Relaxed structures from a DFT study of Be on Ga's site at the I1 stacking fault on (0001) in GaN (P63mc)

They can include metastable forms and reference structures, such as a clean host or a free molecule. Learned potentials proposed many of the starting structures, and made any amorphous part.

A guest at one site (BeGa107N108, charge -1), relaxed in r2SCAN:
216
Lattice="9.551 -5.5143 0 0 11.0286 0 -1.5918 0.9191 23.3344" pbc="T T T"
N 4.775 -2.757 1.947
N 7.959 -2.758 1.947
N 3.183 0.005 1.929
N 6.368 -0.001 1.946
N 1.596 2.754 1.929
N 4.771 2.754 1.929
N 7.959 2.757 1.947
N 0 5.514 1.947
N 3.183 5.515 1.946
N 6.367 5.514 1.947
N 1.592 8.272 1.947
N -0.001 11.028 1.946
Ga 6.367 -3.676 2.577
Ga 1.597 -0.915 2.569
Ga 4.77 -0.915 2.569
Ga 7.959 -0.919 2.577
Ga 0.007 1.84 2.569
Ga 3.183 1.838 2.57
Ga 6.36 1.84 2.569
Ga 1.593 4.588 2.569
Ga 4.774 4.588 2.569
Ga 7.959 4.595 2.577
Ga 0 7.352 2.577
Ga 3.183 7.352 2.577
N 6.367 -3.676 4.538
N 1.593 -0.919 4.533
N 4.774 -0.919 4.533
N 7.959 -0.919 4.538
N 0.001 1.839 4.533
N 3.183 1.838 4.535
N 6.366 1.839 4.533
N 1.591 4.594 4.533
N 4.775 4.594 4.533
N 7.959 4.595 4.538
N 0 7.352 4.538
N 3.183 7.352 4.538
Ga 4.775 -2.756 5.171
Ga 7.96 -2.758 5.171
Ga 0.001 0 5.169
Ga 3.183 0 5.17
Ga 6.366 0 5.169
Ga 1.592 2.756 5.17
Ga 4.774 2.756 5.17
Ga 7.957 2.756 5.171
Ga 0.001 5.513 5.171
Ga 3.183 5.513 5.169
Ga 6.366 5.513 5.171
Ga 1.591 8.273 5.171
N 4.775 -2.757 7.129
N 7.959 -2.758 7.129
N 0 -0.001 7.128
N 3.183 -0.001 7.129
N 6.367 0 7.128
N 1.591 2.757 7.129
N 4.775 2.757 7.129
N 7.958 2.756 7.129
N 0 5.514 7.129
N 3.183 5.514 7.128
N 6.366 5.514 7.129
N 1.591 8.272 7.129
Ga 6.367 -3.677 7.769
Ga 1.591 -0.919 7.769
Ga 4.775 -0.919 7.769
Ga 7.958 -0.919 7.768
Ga 0 1.837 7.768
Ga 3.183 1.838 7.768
Ga 6.367 1.837 7.769
Ga 1.592 4.595 7.768
Ga 4.775 4.595 7.769
Ga 7.958 4.595 7.768
Ga -0.001 7.352 7.769
Ga 3.183 7.352 7.768
N 1.591 -0.919 9.724
N 4.776 -0.92 9.725
N 7.959 -0.919 9.724
N -0.001 1.837 9.723
N 3.183 1.837 9.723
N 6.367 1.837 9.725
N 1.591 4.595 9.723
N 4.775 4.595 9.724
N 7.958 4.595 9.724
N 0 7.353 9.724
N 3.183 7.353 9.724
N 6.366 7.352 9.724
Ga 4.775 -2.758 10.367
Ga 7.958 -2.758 10.365
Ga 3.184 0 10.366
Ga 6.367 -0.001 10.368
Ga 1.591 2.757 10.364
Ga 4.775 2.756 10.366
Ga 7.959 2.757 10.367
Ga 0 5.514 10.365
Ga 3.183 5.514 10.366
Ga 6.367 5.514 10.367
Ga 1.591 8.271 10.367
Ga -0.001 11.028 10.366
N 4.775 -2.758 12.321
N 7.958 -2.758 12.318
N 3.184 -0.001 12.318
N 6.367 -0.001 12.322
N 1.591 2.757 12.316
N 4.776 2.756 12.318
N 7.959 2.757 12.321
N 0 5.515 12.318
N 3.183 5.515 12.318
N 6.367 5.514 12.322
N 1.591 8.271 12.322
N -0.001 11.028 12.318
Ga 7.959 -4.595 12.972
Ga 3.184 -1.837 12.972
Ga 6.368 -1.839 12.972
Ga 1.591 0.918 12.967
Ga 4.774 0.919 12.972
Ga 7.96 0.918 12.972
Ga -0.001 3.676 12.967
Ga 3.183 3.676 12.967
Ga 6.366 3.675 12.972
Ga 1.591 6.432 12.972
Ga 4.774 6.432 12.972
Ga -0.001 9.191 12.972
N 7.961 -4.595 14.921
N 3.184 -1.836 14.92
N 6.369 -1.84 14.92
N 1.592 0.919 14.911
N 4.773 0.92 14.921
N 7.961 0.918 14.92
N 0 3.676 14.911
N 3.183 3.676 14.911
N 6.365 3.674 14.92
N 1.592 6.431 14.921
N 4.773 6.432 14.92
N -0.001 9.192 14.92
Ga 4.775 -2.758 15.569
Ga 7.965 -2.755 15.575
Ga 0.005 0.004 15.575
Ga 3.178 0.004 15.575
Ga 6.367 0 15.567
Ga 1.592 2.757 15.565
Ga 4.769 2.759 15.575
Ga 7.959 2.757 15.569
Ga 0.001 5.507 15.575
Ga 3.182 5.507 15.575
Ga 6.368 5.514 15.567
Ga 1.592 8.27 15.567
N 4.775 -2.758 17.517
N 7.97 -2.754 17.52
N 0.008 0.007 17.52
N 3.176 0.007 17.52
N 6.368 -0.001 17.513
N 1.592 2.757 17.492
N 4.765 2.76 17.52
N 7.959 2.757 17.517
N 0.003 5.503 17.52
N 3.181 5.503 17.52
N 6.366 5.513 17.513
N 1.592 8.272 17.513
Ga 7.96 -4.595 18.16
Ga 3.182 -1.83 18.162
Ga 6.375 -1.841 18.162
Ga 1.592 0.95 18.21
Ga 4.774 0.919 18.16
Ga 7.966 0.913 18.162
Ga 0.027 3.66 18.21
Ga 3.157 3.66 18.21
Ga 6.359 3.673 18.162
Ga 1.592 6.431 18.16
Ga 4.769 6.428 18.162
Ga 0.001 9.198 18.162
N 3.182 -1.82 20.109
N 6.384 -1.846 20.109
N 4.78 0.916 20.104
N 7.974 0.908 20.109
N 1.592 1.031 20.144
N 0.097 3.62 20.144
N 3.087 3.62 20.144
N 6.351 3.668 20.109
N 1.592 6.439 20.104
N 4.76 6.423 20.109
N 7.954 6.43 20.104
N 0.001 9.208 20.109
Ga 4.775 -2.757 20.739
Ga 8.017 -2.753 20.735
Ga 0.032 0.047 20.735
Ga 3.151 0.047 20.735
Ga 6.37 -0.002 20.739
Be 1.592 2.757 20.746
Ga 4.718 2.761 20.735
Ga 7.959 2.757 20.739
Ga 0.025 5.462 20.735
Ga 3.159 5.462 20.735
Ga 6.365 5.512 20.739
Ga 1.592 8.274 20.739
N 1.592 2.757 22.579
N 4.775 -2.757 22.694
N 7.96 -2.759 22.693
N -0.001 0.002 22.693
N 3.184 0.002 22.693
N 6.369 -0.001 22.694
N 4.774 2.756 22.693
N 7.959 2.757 22.694
N 0.002 5.514 22.693
N 3.182 5.514 22.693
N 6.366 5.513 22.694
N 1.592 8.273 22.694
Ga 3.183 -1.831 23.32
Ga 6.374 -1.841 23.32
Ga -1.59 0.92 23.319
Ga 4.774 0.92 23.319
Ga 1.592 0.961 23.28
Ga 0.036 3.655 23.28
Ga 3.147 3.655 23.28
Ga 6.36 3.673 23.32
Ga -1.586 6.429 23.32
Ga 1.592 6.432 23.319
Ga 4.769 6.429 23.32
Ga 0.001 9.198 23.32

A guest at one site (BeGa107N108, charge -1), relaxed in r2SCAN:
216
Lattice="9.551 -5.5143 0 0 11.0286 0 -1.5918 0.9191 23.3344" pbc="T T T"
Be 0 0 0.004
N 0 0 1.836
N 4.774 -2.756 1.952
N 7.958 -2.759 1.95
N 3.182 0.001 1.95
N 6.367 0 1.952
N 1.592 2.755 1.95
N 4.777 2.758 1.952
N 7.961 2.757 1.95
N 0 5.512 1.952
N 3.183 5.514 1.952
N 6.368 5.516 1.95
N 1.59 8.272 1.95
Ga 1.555 -0.898 2.537
Ga 0 1.796 2.537
Ga 7.995 4.616 2.537
Ga 6.369 -3.677 2.577
Ga 4.768 -0.916 2.577
Ga 7.96 -0.927 2.578
Ga 3.182 1.837 2.577
Ga 6.373 1.842 2.578
Ga 1.591 4.588 2.577
Ga 4.782 4.598 2.578
Ga 0 7.354 2.577
Ga 3.177 7.357 2.578
N 6.366 -3.676 4.538
N 1.587 -0.916 4.521
N 4.775 -0.919 4.539
N 7.959 -0.92 4.539
N 0 1.832 4.521
N 3.184 1.839 4.538
N 6.367 1.838 4.539
N 1.591 4.595 4.539
N 4.776 4.595 4.539
N 7.964 4.598 4.521
N 0 7.351 4.538
N 3.183 7.353 4.539
Ga 4.775 -2.757 5.169
Ga 7.964 -2.762 5.161
Ga 0 0 5.162
Ga 3.176 -0.003 5.161
Ga 6.367 0 5.169
Ga 1.586 2.752 5.161
Ga 4.775 2.757 5.169
Ga 7.96 2.764 5.161
Ga 0 5.514 5.169
Ga 3.183 5.514 5.169
Ga 6.374 5.512 5.161
Ga 1.59 8.278 5.161
N 4.775 -2.757 7.13
N 7.96 -2.758 7.125
N 0 0 7.127
N 3.182 -0.001 7.125
N 6.367 0 7.13
N 1.59 2.756 7.125
N 4.775 2.757 7.13
N 7.959 2.758 7.125
N 0 5.514 7.13
N 3.183 5.514 7.13
N 6.368 5.513 7.125
N 1.591 8.273 7.125
Ga 6.368 -3.677 7.761
Ga 1.591 -0.919 7.762
Ga 4.774 -0.919 7.763
Ga 7.959 -0.921 7.763
Ga 0 1.837 7.762
Ga 3.182 1.837 7.761
Ga 6.368 1.839 7.763
Ga 1.591 4.594 7.763
Ga 4.776 4.596 7.763
Ga 7.96 4.595 7.762
Ga 0 7.354 7.761
Ga 3.182 7.353 7.763
N 6.367 -3.677 9.72
N 1.592 -0.919 9.722
N 4.775 -0.919 9.722
N 7.959 -0.919 9.722
N 0 1.838 9.721
N 3.183 1.837 9.721
N 6.367 1.838 9.722
N 1.591 4.595 9.722
N 4.775 4.595 9.722
N 7.959 4.595 9.721
N 0 7.353 9.721
N 3.183 7.352 9.722
Ga 4.775 -2.757 10.358
Ga 7.959 -2.758 10.359
Ga 0 0 10.359
Ga 3.183 0 10.36
Ga 6.367 0 10.359
Ga 1.592 2.757 10.359
Ga 4.775 2.757 10.359
Ga 7.959 2.757 10.359
Ga 0 5.514 10.359
Ga 3.183 5.514 10.359
Ga 6.367 5.514 10.359
Ga 1.591 8.271 10.36
N 4.775 -2.757 12.315
N 7.959 -2.757 12.316
N 0 -0.001 12.316
N 3.184 -0.001 12.317
N 6.367 0 12.317
N 1.592 2.757 12.316
N 4.775 2.757 12.316
N 7.959 2.756 12.316
N 0 5.514 12.316
N 3.183 5.514 12.317
N 6.367 5.514 12.316
N 1.592 8.271 12.317
Ga 7.959 -4.596 12.961
Ga 3.184 -1.839 12.964
Ga 6.367 -1.838 12.962
Ga 1.592 0.919 12.962
Ga 4.775 0.919 12.964
Ga 7.959 0.919 12.964
Ga 0 3.676 12.962
Ga 3.183 3.676 12.964
Ga 6.367 3.675 12.962
Ga 1.592 6.433 12.964
Ga 4.775 6.433 12.962
Ga 0 9.19 12.962
N 7.959 -4.596 14.911
N 3.183 -1.838 14.916
N 6.366 -1.838 14.913
N 1.592 0.919 14.913
N 4.775 0.919 14.916
N 7.959 0.919 14.916
N 0.001 3.676 14.913
N 3.184 3.676 14.916
N 6.367 3.675 14.913
N 1.592 6.433 14.916
N 4.775 6.434 14.913
N -0.001 9.189 14.913
Ga 4.776 -2.758 15.564
Ga 7.959 -2.757 15.559
Ga 0 0 15.559
Ga 3.183 0 15.564
Ga 6.367 -0.002 15.563
Ga 1.591 2.756 15.564
Ga 4.776 2.757 15.564
Ga 7.959 2.758 15.564
Ga 0 5.513 15.564
Ga 3.184 5.515 15.564
Ga 6.367 5.514 15.559
Ga 1.591 8.271 15.564
N 4.777 -2.759 17.513
N 7.959 -2.758 17.503
N 0 0 17.503
N 3.182 0.001 17.512
N 6.367 -0.003 17.512
N 1.59 2.756 17.513
N 4.777 2.758 17.512
N 7.959 2.759 17.513
N 0 5.512 17.512
N 3.185 5.515 17.512
N 6.367 5.514 17.503
N 1.59 8.272 17.512
Ga 7.959 -4.596 18.157
Ga 3.184 -1.839 18.16
Ga 6.373 -1.843 18.167
Ga 1.585 0.916 18.167
Ga 4.775 0.919 18.162
Ga 7.959 0.919 18.16
Ga -0.006 3.671 18.167
Ga 3.183 3.676 18.16
Ga 6.368 3.683 18.167
Ga 1.592 6.433 18.162
Ga 4.782 6.43 18.167
Ga -0.001 9.197 18.167
N 7.959 -4.596 20.084
N 3.182 -1.838 20.105
N 6.375 -1.846 20.112
N 1.581 0.916 20.112
N 4.775 0.919 20.109
N 7.959 0.917 20.105
N -0.008 3.668 20.112
N 3.185 3.677 20.105
N 6.37 3.687 20.112
N 1.592 6.433 20.109
N 4.786 6.43 20.112
N -0.003 9.201 20.112
Ga 4.777 -2.758 20.752
Ga 7.959 -2.789 20.802
Ga -0.027 0.015 20.802
Ga 3.176 0.003 20.754
Ga 6.369 -0.009 20.755
Ga 1.59 2.756 20.752
Ga 4.782 2.762 20.755
Ga 7.959 2.758 20.752
Ga -0.002 5.506 20.755
Ga 3.191 5.517 20.755
Ga 6.394 5.53 20.802
Ga 1.585 8.277 20.755
N 7.959 -2.869 22.736
N 4.77 -2.754 22.696
N 3.167 0.008 22.701
N 6.369 -0.018 22.701
N -0.097 0.056 22.736
N 1.597 2.76 22.696
N 4.79 2.767 22.701
N 7.959 2.751 22.696
N -0.002 5.496 22.701
N 3.2 5.522 22.701
N 6.464 5.57 22.736
N 1.577 8.282 22.701
Ga 6.399 -1.886 23.327
Ga 3.181 -1.837 23.331
Ga 1.534 0.915 23.327
Ga 4.775 0.919 23.331
Ga -0.033 3.628 23.327
Ga 3.186 3.678 23.331
Ga 6.392 3.728 23.327
Ga -1.592 6.43 23.331
Ga 1.592 6.433 23.331
Ga 4.833 6.429 23.327
Ga -0.025 9.242 23.327
